Relaxed structures from a DFT study of interstitial Si at the Si core of the basal 90° Shockley partial in SiC (P63mc)

They can include metastable forms and reference structures, such as a clean host or a free molecule. Learned potentials proposed many of the starting structures, and made any amorphous part.

The defect in the dipole's cell (C448Si449, charge -1, net moment 1 μB), relaxed in r2SCAN:
897
Lattice="19.5527 -20.1928 -1.5565 17.7566 20.1928 1.5522 0 0 12.3107" pbc="T T T"
Si 8.977 -2.387 -0.183
C 8.893 -5.503 -0.063
C 17.58 -17.969 -0.007
Si 19.369 -17.344 -0.003
C 19.452 -15.451 -0.006
Si 15.934 -14.801 -0.006
Si 21.24 -14.825 -0.008
C 15.968 -12.91 -0.008
C 21.282 -12.923 -0.01
Si 14.203 -12.28 -0.012
Si 19.51 -12.29 -0.009
Si 24.853 -12.312 -0.017
C 14.205 -10.405 -0.013
C 19.521 -10.397 -0.009
C 24.868 -10.402 -0.012
Si 12.43 -9.793 -0.017
Si 17.742 -9.768 -0.01
Si 23.089 -9.751 -0.011
Si 28.44 -9.778 -0.01
C 12.413 -7.918 -0.02
C 17.722 -7.875 -0.01
C 28.46 -7.863 0.002
C 23.086 -7.838 -0.01
Si 8.886 -7.352 -0.037
Si 14.173 -7.285 -0.012
Si 19.492 -7.24 -0.008
Si 24.874 -7.185 -0.012
Si 30.256 -7.24 0.001
C 14.131 -5.408 -0.008
C 19.435 -5.351 -0.006
C 24.854 -5.264 -0.011
C 30.304 -5.344 0.011
Si 10.648 -4.888 -0.019
Si 5.415 -4.811 -0.02
Si 15.875 -4.75 -0.005
Si 21.201 -4.701 -0.007
Si 32.118 -4.719 0.008
Si 26.664 -4.596 0.022
C 10.654 -3.058 -0.008
C 5.498 -2.925 -0.016
C 15.77 -2.858 0.003
C 21.056 -2.808 0.006
C 32.256 -2.821 0.028
Si 13.987 -2.256 0.005
Si 3.799 -2.238 0.015
Si 19.248 -2.195 0.005
Si 30.495 -2.167 0.035
Si 24.684 -2.077 -0.014
C 13.779 -0.369 0.03
C 19.025 -0.31 0.011
C 30.726 -0.269 0.014
C 36.017 -0.308 0.004
C 26.652 -2.642 0.137
C 4.061 -0.345 0.077
Si 5.935 0.243 0.126
Si 11.988 0.226 0.073
Si 27.336 0.541 0.446
Si 9.404 0.202 1.204
C 8.076 -3.027 1.364
Si 25.124 0.53 1.379
C 8.964 2.092 1.415
C 20.235 -17.981 1.54
C 22.119 -15.467 1.533
C 16.807 -15.434 1.532
Si 23.918 -14.852 1.525
Si 18.583 -14.81 1.532
C 13.325 -12.882 1.529
C 18.623 -12.913 1.53
C 23.953 -12.941 1.524
Si 16.856 -12.283 1.529
Si 22.178 -12.294 1.527
C 11.55 -10.408 1.523
C 16.86 -10.4 1.528
C 22.193 -10.393 1.528
C 27.541 -10.42 1.526
Si 9.774 -9.804 1.518
Si 15.085 -9.779 1.527
Si 20.411 -9.76 1.529
Si 25.764 -9.754 1.526
C 9.767 -7.94 1.509
C 15.064 -7.895 1.526
C 20.397 -7.859 1.53
C 25.771 -7.831 1.529
Si 11.532 -7.326 1.525
Si 16.826 -7.258 1.529
Si 22.176 -7.217 1.529
Si 27.564 -7.194 1.533
C 6.262 -5.453 1.517
C 11.511 -5.465 1.529
C 16.773 -5.373 1.533
C 22.13 -5.321 1.53
C 27.579 -5.275 1.545
Si 8.034 -4.876 1.458
Si 13.243 -4.789 1.53
Si 18.527 -4.725 1.534
Si 23.911 -4.657 1.525
Si 29.411 -4.675 1.545
C 2.902 -2.871 1.545
C 13.166 -2.899 1.542
C 18.401 -2.833 1.542
C 23.799 -2.762 1.52
Si 6.378 -2.358 1.529
Si 11.396 -2.313 1.527
Si 16.603 -2.218 1.546
Si 21.947 -2.166 1.528
C 21.686 -0.285 1.529
C 33.396 -0.292 1.536
Si 19.887 0.331 1.541
Si 35.18 0.33 1.544
C 19.713 2.225 1.541
C 24.911 2.384 1.53
Si 5.181 2.795 1.548
Si 10.749 2.753 1.517
Si 16.146 2.82 1.547
Si 21.457 2.873 1.536
C 5.247 4.695 1.538
C 10.685 4.654 1.532
C 16.061 4.711 1.543
C 21.385 4.76 1.54
C 31.918 4.774 1.548
Si 7.054 5.304 1.511
Si 12.467 5.31 1.54
Si 17.832 5.356 1.541
Si 23.137 5.418 1.543
Si 28.419 5.458 1.544
C 7.077 7.224 1.529
C 12.445 7.218 1.542
C 17.795 7.251 1.542
C 23.112 7.296 1.541
C 28.423 7.324 1.54
Si 10.656 7.844 1.54
Si 16.012 7.866 1.543
Si 21.338 7.894 1.541
Si 26.648 7.919 1.537
C 10.665 9.756 1.546
C 16.011 9.76 1.545
C 21.329 9.772 1.541
C 26.645 9.781 1.532
Si 14.234 10.393 1.547
Si 19.559 10.398 1.543
Si 24.869 10.388 1.536
C 19.577 12.288 1.546
C 24.869 12.255 1.534
Si 21.352 12.901 1.543
C 21.397 14.782 1.545
C 29.499 -2.777 1.561
Si 33.171 -2.187 1.558
C 11.152 -0.424 1.593
C 1.353 -0.318 1.558
C 16.38 -0.332 1.565
Si 3.157 0.302 1.573
Si 14.563 0.282 1.587
Si 29.974 0.373 1.584
C 3.353 2.193 1.556
C 14.374 2.175 1.552
C 30.084 2.279 1.564
Si 31.854 2.885 1.553
Si 26.651 3.008 1.583
C 26.655 4.862 1.563
C 14.262 12.298 1.552
Si 16.049 12.924 1.551
C 16.112 14.817 1.556
Si 17.904 15.447 1.555
C 18.023 17.343 1.562
Si 16.276 17.988 1.564
Si 27.699 -2.082 1.655
C 6.747 -0.522 1.762
C 28.223 -0.24 1.853
C 8.278 -0.528 2.475
Si 8.811 -2.358 2.908
Si 8.886 -7.338 3.044
C 8.882 -5.478 3.02
Si 10.621 -4.833 3.05
Si 24.691 -2.107 3.041
C 24.407 -0.223 2.992
Si 22.559 0.365 3.041
Si 7.939 2.716 2.974
C 7.952 4.637 3.028
C 17.583 -17.966 3.075
Si 19.369 -17.342 3.077
C 19.453 -15.448 3.072
Si 15.95 -14.782 3.071
Si 21.24 -14.822 3.07
C 15.978 -12.897 3.07
C 21.282 -12.92 3.067
Si 14.208 -12.277 3.069
Si 19.511 -12.288 3.069
Si 24.855 -12.312 3.06
C 14.207 -10.404 3.066
C 19.522 -10.395 3.068
C 24.869 -10.4 3.065
Si 12.432 -9.795 3.063
Si 17.743 -9.768 3.068
Si 23.087 -9.753 3.067
Si 28.438 -9.769 3.065
C 12.419 -7.927 3.059
C 17.723 -7.875 3.068
C 23.082 -7.842 3.069
C 28.455 -7.843 3.073
Si 14.175 -7.286 3.063
Si 19.494 -7.239 3.069
Si 24.867 -7.194 3.068
Si 30.25 -7.22 3.081
C 14.133 -5.409 3.065
C 19.44 -5.35 3.071
C 24.842 -5.284 3.067
C 30.288 -5.305 3.095
Si 5.416 -4.816 3.067
Si 15.874 -4.749 3.072
Si 21.209 -4.701 3.07
Si 32.111 -4.708 3.085
Si 26.64 -4.625 3.071
C 5.504 -2.939 3.076
C 10.577 -2.938 3.057
C 15.762 -2.856 3.079
C 21.086 -2.808 3.07
C 32.22 -2.812 3.096
C 26.583 -2.7 3.075
Si 13.975 -2.25 3.087
Si 3.793 -2.247 3.086
Si 19.265 -2.198 3.075
Si 30.447 -2.117 3.096
C 13.69 -0.369 3.142
C 3.975 -0.349 3.117
C 19.047 -0.313 3.078
C 30.856 -0.251 3.078
C 36.027 -0.305 3.091
Si 0.517 0.32 3.104
Si 17.244 0.31 3.089
Si 32.592 0.355 3.085
C 6.067 2.13 3.071
C 11.657 2.116 3.088
C 17.062 2.204 3.082
C 22.345 2.254 3.073
C 32.719 2.252 3.087
C 27.528 2.392 3.131
Si 2.487 2.83 3.098
Si 13.447 2.779 3.091
Si 18.817 2.844 3.077
Si 24.065 2.932 3.08
Si 34.489 2.868 3.085
Si 29.28 3.002 3.093
C 13.373 4.676 3.081
C 18.733 4.733 3.078
C 24.021 4.81 3.084
C 29.298 4.856 3.081
Si 9.757 5.273 3.067
Si 15.153 5.332 3.082
Si 20.492 5.378 3.077
Si 31.068 5.435 3.084
Si 25.769 5.468 3.085
C 9.758 7.2 3.077
C 15.122 7.234 3.082
C 20.458 7.268 3.078
C 25.762 7.331 3.078
Si 7.977 7.856 3.072
Si 13.335 7.852 3.083
Si 18.681 7.88 3.08
Si 23.988 7.917 3.077
Si 29.309 7.921 3.079
C 13.339 9.754 3.086
C 18.674 9.766 3.082
C 23.983 9.782 3.076
Si 11.562 10.402 3.088
Si 16.902 10.396 3.084
Si 22.211 10.397 3.079
C 11.588 12.316 3.099
C 16.927 12.293 3.088
C 22.22 12.276 3.081
Si 13.382 12.934 3.095
Si 18.706 12.917 3.087
Si 23.994 12.872 3.073
C 13.442 14.83 3.103
C 18.766 14.806 3.091
Si 20.548 15.428 3.088
Si 15.246 15.457 3.1
C 15.373 17.354 3.11
Si 18.926 17.978 3.101
Si 5.767 0.24 3.151
Si 11.816 0.216 3.189
Si 27.906 0.584 3.463
Si 8.34 0.212 4.296
C 8.062 -3.007 4.498
Si 29.997 0.545 4.528
C 8.793 2.079 4.505
C 20.228 -17.979 4.618
Si 22.035 -17.36 4.618
C 22.116 -15.465 4.608
C 16.805 -15.435 4.612
Si 23.917 -14.851 4.6
Si 18.582 -14.811 4.612
C 13.324 -12.884 4.607
C 18.622 -12.914 4.609
C 23.952 -12.94 4.599
Si 16.856 -12.283 4.61
Si 22.177 -12.295 4.605
C 11.55 -10.408 4.602
C 16.86 -10.399 4.608
C 22.192 -10.394 4.606
C 27.54 -10.421 4.598
Si 9.774 -9.806 4.596
Si 15.084 -9.778 4.606
Si 20.411 -9.76 4.608
Si 25.764 -9.755 4.604
C 9.768 -7.942 4.583
C 15.063 -7.893 4.605
C 20.397 -7.859 4.608
C 25.769 -7.831 4.608
Si 11.531 -7.324 4.589
Si 16.825 -7.258 4.607
Si 22.176 -7.217 4.609
Si 27.559 -7.189 4.61
C 6.262 -5.46 4.599
C 11.509 -5.459 4.583
C 16.772 -5.373 4.609
C 22.132 -5.319 4.61
C 27.556 -5.26 4.618
Si 8.025 -4.868 4.557
Si 13.25 -4.8 4.604
Si 18.527 -4.726 4.609
Si 23.915 -4.658 4.609
Si 29.361 -4.615 4.616
C 2.905 -2.865 4.628
C 13.18 -2.921 4.615
C 18.401 -2.835 4.608
C 23.817 -2.754 4.602
C 29.371 -2.635 4.619
Si 11.415 -2.366 4.628
Si 6.382 -2.299 4.612
Si 16.605 -2.219 4.615
Si 21.956 -2.165 4.605
Si 33.169 -2.182 4.619
Si 27.386 -2.07 4.632
C 16.394 -0.333 4.621
C 21.714 -0.283 4.589
C 33.402 -0.288 4.63
Si 14.588 0.284 4.64
Si 19.898 0.332 4.606
Si 35.181 0.334 4.632
Si 25.11 0.404 4.599
C 3.367 2.188 4.641
C 14.39 2.177 4.623
C 19.712 2.224 4.614
C 24.948 2.306 4.615
C 30.154 2.403 4.624
Si 10.68 2.681 4.601
Si 5.2 2.781 4.632
Si 16.153 2.823 4.619
Si 21.455 2.869 4.61
Si 31.901 2.938 4.626
Si 26.651 3.023 4.627
C 10.652 4.614 4.612
C 5.253 4.685 4.619
C 16.066 4.712 4.618
C 21.383 4.758 4.613
C 31.944 4.812 4.622
C 26.648 4.874 4.622
Si 7.061 5.29 4.59
Si 12.45 5.29 4.617
Si 17.834 5.357 4.616
Si 23.13 5.427 4.61
Si 28.42 5.461 4.623
C 7.078 7.215 4.606
C 12.436 7.208 4.619
C 17.797 7.252 4.618
C 23.108 7.303 4.613
C 28.423 7.328 4.619
Si 10.652 7.845 4.617
Si 16.014 7.866 4.62
Si 21.335 7.898 4.615
Si 26.647 7.927 4.615
C 10.662 9.758 4.623
C 16.012 9.76 4.623
C 21.327 9.774 4.618
C 26.644 9.786 4.61
Si 14.237 10.394 4.625
Si 19.558 10.399 4.621
Si 24.869 10.393 4.613
C 14.267 12.297 4.63
C 19.576 12.288 4.625
C 24.87 12.262 4.611
Si 16.052 12.923 4.629
Si 21.35 12.901 4.621
C 16.117 14.816 4.635
C 21.396 14.781 4.625
Si 17.908 15.448 4.633
C 18.031 17.345 4.642
Si 16.286 17.99 4.644
C 6.596 -0.403 4.692
C 1.366 -0.317 4.655
C 26.863 -0.243 4.696
Si 3.183 0.298 4.676
C 11.022 -0.537 4.838
C 9.482 -0.557 5.516
Si 8.977 -2.388 5.973
Si 15.933 -14.8 6.149
Si 21.239 -14.826 6.149
C 15.969 -12.909 6.147
C 21.281 -12.924 6.145
Si 14.203 -12.281 6.148
Si 19.51 -12.29 6.147
Si 24.852 -12.313 6.137
C 14.204 -10.405 6.145
C 19.521 -10.398 6.146
C 24.867 -10.403 6.141
Si 12.429 -9.793 6.142
Si 17.742 -9.769 6.147
Si 23.086 -9.755 6.145
Si 28.441 -9.778 6.135
C 12.413 -7.918 6.136
C 17.721 -7.876 6.146
C 28.46 -7.863 6.135
C 23.08 -7.844 6.148
Si 8.886 -7.352 6.12
Si 14.173 -7.285 6.144
Si 19.491 -7.241 6.147
Si 30.249 -7.222 6.138
C 8.893 -5.503 6.093
C 14.131 -5.408 6.147
C 19.435 -5.352 6.148
C 30.285 -5.306 6.136
Si 10.647 -4.888 6.137
Si 5.415 -4.811 6.137
Si 15.875 -4.75 6.149
Si 21.201 -4.702 6.146
Si 32.106 -4.703 6.147
C 10.654 -3.058 6.148
C 5.498 -2.925 6.14
C 21.059 -2.808 6.131
C 32.218 -2.801 6.139
Si 19.251 -2.196 6.142
Si 30.45 -2.111 6.125
C 19.034 -0.311 6.143
C 30.724 -0.22 6.108
Si 32.529 0.365 6.142
C 11.684 2.117 6.143
C 22.332 2.257 6.148
Si 7.951 2.72 6.093
Si 24.047 2.955 6.135
C 7.955 4.64 6.128
C 24.013 4.827 6.138
Si 9.757 5.277 6.146
Si 7.977 7.856 6.147
C 17.57 -17.97 6.158
Si 19.362 -17.346 6.158
C 19.45 -15.453 6.152
Si 24.866 -7.195 6.151
C 24.838 -5.28 6.156
Si 26.642 -4.63 6.176
C 15.77 -2.859 6.156
C 26.585 -2.706 6.179
Si 13.987 -2.256 6.159
Si 3.799 -2.238 6.172
Si 24.652 -2.107 6.181
C 13.779 -0.369 6.183
C 4.06 -0.345 6.234
C 36.011 -0.305 6.177
C 24.287 -0.246 6.153
Si 11.988 0.226 6.227
Si 0.5 0.322 6.184
Si 17.229 0.311 6.161
Si 22.507 0.359 6.152
C 6.098 2.139 6.188
C 17.056 2.204 6.159
C 32.71 2.255 6.164
C 27.507 2.442 6.155
Si 13.46 2.79 6.153
Si 18.812 2.844 6.153
Si 34.484 2.866 6.167
Si 29.274 2.978 6.159
C 13.378 4.683 6.156
C 18.731 4.733 6.154
C 29.294 4.844 6.163
Si 15.157 5.335 6.156
Si 20.491 5.381 6.151
Si 31.064 5.431 6.161
Si 25.764 5.478 6.153
C 9.758 7.201 6.154
C 15.124 7.235 6.158
C 20.458 7.27 6.154
C 25.76 7.338 6.153
Si 13.335 7.852 6.157
Si 18.681 7.88 6.157
Si 23.986 7.918 6.152
Si 29.309 7.922 6.159
C 13.34 9.754 6.161
C 18.674 9.766 6.16
C 23.982 9.783 6.152
Si 11.562 10.402 6.161
Si 16.902 10.396 6.163
Si 22.211 10.397 6.157
C 11.59 12.316 6.166
C 16.928 12.293 6.168
C 22.22 12.276 6.159
Si 13.383 12.936 6.168
Si 18.707 12.918 6.166
Si 23.994 12.869 6.153
C 13.442 14.833 6.174
C 18.766 14.808 6.17
Si 20.549 15.431 6.168
Si 15.246 15.458 6.173
C 15.37 17.355 6.177
Si 18.929 17.979 6.184
Si 5.935 0.243 6.282
Si 27.229 0.628 6.274
Si 9.405 0.202 7.359
C 8.076 -3.028 7.52
Si 27.819 -2.012 7.527
Si 8.034 -4.877 7.614
C 28.221 -0.175 7.568
C 8.965 2.092 7.571
C 20.229 -17.983 7.697
C 22.116 -15.468 7.689
C 16.793 -15.444 7.689
Si 23.917 -14.853 7.68
Si 18.574 -14.816 7.689
C 13.32 -12.897 7.685
C 18.619 -12.918 7.686
C 23.952 -12.943 7.679
Si 16.851 -12.29 7.687
Si 22.177 -12.298 7.683
C 11.55 -10.413 7.681
C 16.859 -10.404 7.685
C 22.19 -10.399 7.683
C 27.543 -10.421 7.677
Si 9.774 -9.807 7.676
Si 15.084 -9.781 7.684
Si 20.409 -9.763 7.685
Si 25.763 -9.762 7.68
C 9.767 -7.942 7.665
C 15.064 -7.897 7.682
C 20.391 -7.864 7.686
C 25.769 -7.845 7.684
Si 11.532 -7.327 7.681
Si 16.825 -7.259 7.685
Si 22.168 -7.225 7.687
Si 27.569 -7.224 7.675
C 6.262 -5.454 7.673
C 11.511 -5.465 7.685
C 16.772 -5.373 7.688
C 22.116 -5.331 7.688
C 27.592 -5.334 7.667
Si 13.244 -4.789 7.685
Si 18.527 -4.725 7.688
Si 23.892 -4.667 7.697
Si 29.405 -4.677 7.687
C 2.9 -2.871 7.702
C 13.167 -2.899 7.698
C 18.404 -2.831 7.689
C 23.709 -2.772 7.669
C 29.545 -2.772 7.665
Si 6.378 -2.358 7.685
Si 11.397 -2.313 7.682
Si 16.605 -2.217 7.697
Si 21.895 -2.163 7.672
Si 33.139 -2.183 7.696
C 11.153 -0.424 7.748
C 1.352 -0.318 7.718
C 16.381 -0.331 7.712
C 21.64 -0.279 7.674
C 33.331 -0.286 7.707
Si 3.156 0.302 7.731
Si 14.564 0.282 7.738
Si 19.862 0.335 7.684
Si 35.146 0.332 7.71
Si 29.941 0.419 7.671
Si 25.079 0.581 7.672
C 3.353 2.193 7.713
C 14.374 2.175 7.705
C 19.701 2.229 7.689
C 30.088 2.297 7.693
C 24.882 2.439 7.683
Si 5.18 2.795 7.704
Si 10.749 2.753 7.672
Si 16.146 2.82 7.699
Si 21.442 2.884 7.684
Si 31.853 2.893 7.701
Si 26.625 3.069 7.683
C 5.246 4.695 7.694
C 10.685 4.654 7.688
C 16.062 4.711 7.696
C 21.381 4.768 7.687
C 31.918 4.778 7.7
C 26.645 4.903 7.692
Si 7.054 5.304 7.666
Si 12.468 5.309 7.695
Si 17.833 5.356 7.694
Si 23.134 5.424 7.689
Si 28.42 5.461 7.702
C 7.076 7.223 7.684
C 12.445 7.217 7.697
C 17.797 7.252 7.696
C 23.112 7.301 7.691
C 28.425 7.327 7.697
Si 10.656 7.843 7.694
Si 16.013 7.866 7.698
Si 21.337 7.896 7.693
Si 26.647 7.919 7.697
C 10.665 9.755 7.698
C 16.011 9.76 7.701
C 21.328 9.773 7.696
C 26.644 9.782 7.69
Si 14.235 10.394 7.702
Si 19.559 10.398 7.699
Si 24.868 10.387 7.692
C 14.264 12.299 7.706
C 19.578 12.288 7.703
C 24.869 12.255 7.69
Si 16.05 12.924 7.707
Si 21.352 12.901 7.699
C 16.113 14.818 7.712
C 21.397 14.782 7.702
Si 17.905 15.448 7.71
C 18.022 17.345 7.719
Si 16.274 17.991 7.719
C 6.748 -0.523 7.918
C 8.28 -0.528 8.631
Si 27.116 0.592 8.851
Si 8.812 -2.358 9.063
Si 7.94 2.716 9.13
C 17.565 -17.972 9.23
Si 19.358 -17.346 9.232
C 19.446 -15.453 9.228
Si 15.926 -14.806 9.228
Si 21.236 -14.825 9.226
C 15.967 -12.914 9.225
C 21.28 -12.923 9.223
Si 14.201 -12.287 9.224
Si 19.508 -12.292 9.225
Si 24.855 -12.315 9.216
C 14.206 -10.411 9.222
C 19.52 -10.399 9.224
C 24.868 -10.406 9.221
Si 12.432 -9.799 9.219
Si 17.741 -9.771 9.224
Si 23.082 -9.763 9.223
Si 28.439 -9.776 9.221
C 12.42 -7.929 9.214
C 17.72 -7.877 9.224
C 23.071 -7.861 9.224
C 28.456 -7.856 9.228
Si 8.886 -7.34 9.2
Si 14.175 -7.287 9.219
Si 19.49 -7.242 9.225
Si 24.853 -7.218 9.224
Si 30.251 -7.234 9.226
C 8.882 -5.479 9.176
C 14.134 -5.409 9.22
C 19.433 -5.352 9.227
C 24.817 -5.329 9.225
C 30.294 -5.331 9.23
Si 5.416 -4.817 9.222
Si 10.621 -4.833 9.205
Si 26.655 -4.765 9.217
Si 15.875 -4.748 9.227
Si 21.198 -4.702 9.227
Si 32.107 -4.71 9.234
C 5.503 -2.94 9.231
C 10.578 -2.938 9.213
C 15.767 -2.854 9.234
C 21.063 -2.807 9.229
C 32.218 -2.809 9.239
Si 3.793 -2.248 9.241
Si 13.978 -2.25 9.242
Si 19.251 -2.193 9.231
Si 24.425 -1.987 9.215
C 19.025 -0.308 9.229
C 36.007 -0.307 9.246
C 24.173 -0.146 9.194
Si 17.233 0.312 9.242
Si 22.434 0.406 9.217
C 6.068 2.129 9.226
C 11.658 2.116 9.243
C 17.057 2.205 9.237
C 32.677 2.239 9.247
C 22.298 2.288 9.228
C 27.484 2.399 9.179
Si 13.448 2.779 9.246
Si 18.811 2.848 9.232
Si 29.237 2.939 9.227
Si 34.461 2.857 9.246
Si 24.027 2.967 9.237
C 7.952 4.637 9.183
C 13.374 4.676 9.236
C 18.732 4.735 9.233
C 24.008 4.835 9.236
C 29.286 4.815 9.236
Si 9.757 5.273 9.222
Si 15.154 5.331 9.237
Si 20.492 5.383 9.231
Si 31.051 5.414 9.24
Si 25.771 5.451 9.249
C 9.758 7.199 9.232
C 15.123 7.234 9.237
C 20.459 7.271 9.233
C 25.764 7.321 9.24
Si 7.978 7.856 9.226
Si 13.335 7.852 9.238
Si 18.681 7.88 9.235
Si 23.99 7.91 9.234
Si 29.307 7.914 9.238
C 13.338 9.756 9.24
C 18.674 9.767 9.238
C 23.983 9.777 9.231
Si 11.56 10.403 9.236
Si 16.902 10.396 9.24
Si 22.212 10.395 9.235
C 11.584 12.321 9.238
C 16.927 12.294 9.244
C 22.221 12.274 9.236
Si 13.378 12.94 9.243
Si 18.706 12.918 9.243
Si 23.994 12.87 9.229
C 13.433 14.84 9.246
C 18.765 14.807 9.247
Si 20.548 15.428 9.244
Si 15.238 15.462 9.248
Si 26.61 -2.494 9.298
Si 30.439 -2.152 9.255
C 13.693 -0.368 9.296
C 3.978 -0.35 9.272
C 30.658 -0.252 9.266
Si 5.769 0.24 9.306
Si 11.818 0.217 9.344
Si 0.506 0.318 9.259
Si 32.481 0.348 9.258
Si 2.484 2.829 9.254
C 15.351 17.362 9.253
Si 18.923 17.978 9.258
C 26.74 -0.061 10.456
Si 8.341 0.212 10.451
Si 9.775 -9.808 10.75
C 9.769 -7.944 10.738
Si 11.531 -7.324 10.744
C 11.51 -5.46 10.738
Si 8.025 -4.868 10.712
C 8.062 -3.007 10.653
Si 25.049 0.469 10.727
C 8.794 2.079 10.661
Si 7.062 5.29 10.745
C 20.229 -17.981 10.768
Si 22.035 -17.361 10.771
C 22.116 -15.466 10.763
C 16.796 -15.444 10.766
Si 23.917 -14.851 10.755
Si 18.576 -14.815 10.766
C 13.319 -12.898 10.764
C 18.619 -12.918 10.764
C 23.952 -12.941 10.755
Si 16.851 -12.29 10.763
Si 22.177 -12.297 10.761
C 11.55 -10.414 10.756
C 16.859 -10.404 10.762
C 22.191 -10.398 10.764
C 27.543 -10.422 10.758
Si 15.084 -9.78 10.76
Si 20.41 -9.762 10.763
Si 25.764 -9.759 10.761
C 15.063 -7.895 10.76
C 20.394 -7.861 10.764
C 25.771 -7.84 10.764
Si 16.825 -7.258 10.763
Si 22.173 -7.22 10.762
Si 27.567 -7.208 10.78
C 6.263 -5.461 10.754
C 16.771 -5.373 10.766
C 22.125 -5.324 10.765
C 27.587 -5.301 10.798
Si 13.25 -4.8 10.76
Si 18.526 -4.725 10.767
Si 23.905 -4.655 10.758
Si 29.417 -4.686 10.785
C 2.902 -2.865 10.781
C 13.182 -2.92 10.77
C 18.402 -2.832 10.772
C 23.735 -2.752 10.79
C 29.574 -2.804 10.836
Si 11.416 -2.366 10.783
Si 6.382 -2.299 10.767
Si 16.605 -2.217 10.774
Si 21.903 -2.158 10.784
Si 33.155 -2.191 10.782
C 6.597 -0.403 10.847
C 1.367 -0.319 10.805
C 16.393 -0.331 10.782
C 21.629 -0.276 10.762
C 33.354 -0.295 10.78
Si 3.183 0.297 10.828
Si 14.588 0.285 10.797
Si 19.854 0.335 10.774
Si 35.153 0.328 10.782
Si 29.809 0.413 10.836
C 3.367 2.187 10.795
C 14.39 2.177 10.78
C 19.696 2.23 10.775
C 30.047 2.292 10.788
C 24.882 2.354 10.764
Si 10.68 2.68 10.756
Si 5.2 2.781 10.787
Si 16.153 2.823 10.777
Si 21.437 2.886 10.772
Si 26.641 2.912 10.782
Si 31.826 2.882 10.784
C 10.653 4.613 10.767
C 5.254 4.684 10.774
C 16.066 4.713 10.775
C 21.378 4.769 10.775
C 26.654 4.808 10.78
C 31.91 4.769 10.781
Si 12.451 5.289 10.772
Si 17.835 5.358 10.774
Si 23.13 5.43 10.774
Si 28.413 5.427 10.779
C 7.08 7.215 10.761
C 12.437 7.207 10.774
C 17.798 7.253 10.774
C 23.108 7.304 10.774
C 28.422 7.305 10.775
Si 10.654 7.845 10.771
Si 16.014 7.867 10.775
Si 21.335 7.897 10.774
Si 26.65 7.914 10.774
C 10.664 9.757 10.775
C 16.011 9.761 10.778
C 21.327 9.773 10.774
C 26.645 9.776 10.768
Si 14.234 10.396 10.778
Si 19.558 10.398 10.777
Si 24.871 10.387 10.769
C 14.262 12.301 10.782
C 19.576 12.288 10.78
C 24.871 12.257 10.767
Si 16.048 12.926 10.783
Si 21.351 12.899 10.777
C 16.11 14.82 10.786
C 21.396 14.78 10.78
Si 17.903 15.449 10.787
C 18.02 17.347 10.795
Si 16.27 17.99 10.795
C 11.023 -0.537 10.993
Si 27.828 -2.04 11.068
C 28.049 -0.22 11.233
C 9.483 -0.557 11.67
Si 7.951 2.72 12.248
C 24.244 -0.228 12.255
Si 0.503 0.32 12.33
Si 17.224 0.311 12.329
Si 32.519 0.345 12.321
Si 22.482 0.368 12.285
C 6.098 2.139 12.342
C 11.684 2.117 12.299
C 17.054 2.204 12.32
C 32.684 2.238 12.319
C 22.325 2.263 12.304
Si 13.46 2.791 12.31
Si 18.811 2.845 12.316
Si 29.237 2.939 12.339
Si 34.467 2.858 12.32
Si 24.044 2.959 12.297
C 7.956 4.641 12.283
C 13.379 4.683 12.312
C 18.731 4.734 12.314
C 24.013 4.826 12.311
C 29.285 4.814 12.324
Si 9.758 5.277 12.301
Si 15.157 5.335 12.312
Si 20.491 5.382 12.314
Si 25.778 5.437 12.314
Si 31.051 5.413 12.319
C 9.759 7.201 12.309
C 15.124 7.235 12.314
C 20.458 7.271 12.314
C 25.767 7.31 12.311
Si 7.978 7.856 12.304
Si 13.336 7.851 12.312
Si 18.68 7.88 12.314
Si 23.992 7.907 12.311
Si 29.307 7.913 12.311
C 13.34 9.754 12.316
C 18.673 9.767 12.316
C 23.985 9.775 12.309
Si 11.562 10.399 12.316
Si 16.901 10.396 12.317
Si 22.213 10.393 12.312
C 11.588 12.311 12.322
C 16.926 12.294 12.321
C 22.221 12.273 12.314
Si 13.379 12.935 12.323
Si 18.706 12.918 12.32
Si 23.995 12.867 12.308
C 13.438 14.833 12.328
C 18.764 14.808 12.324
Si 20.548 15.431 12.322
Si 15.241 15.459 12.328
C 15.361 17.356 12.334
Si 18.925 17.978 12.337
C 27.486 2.374 12.379
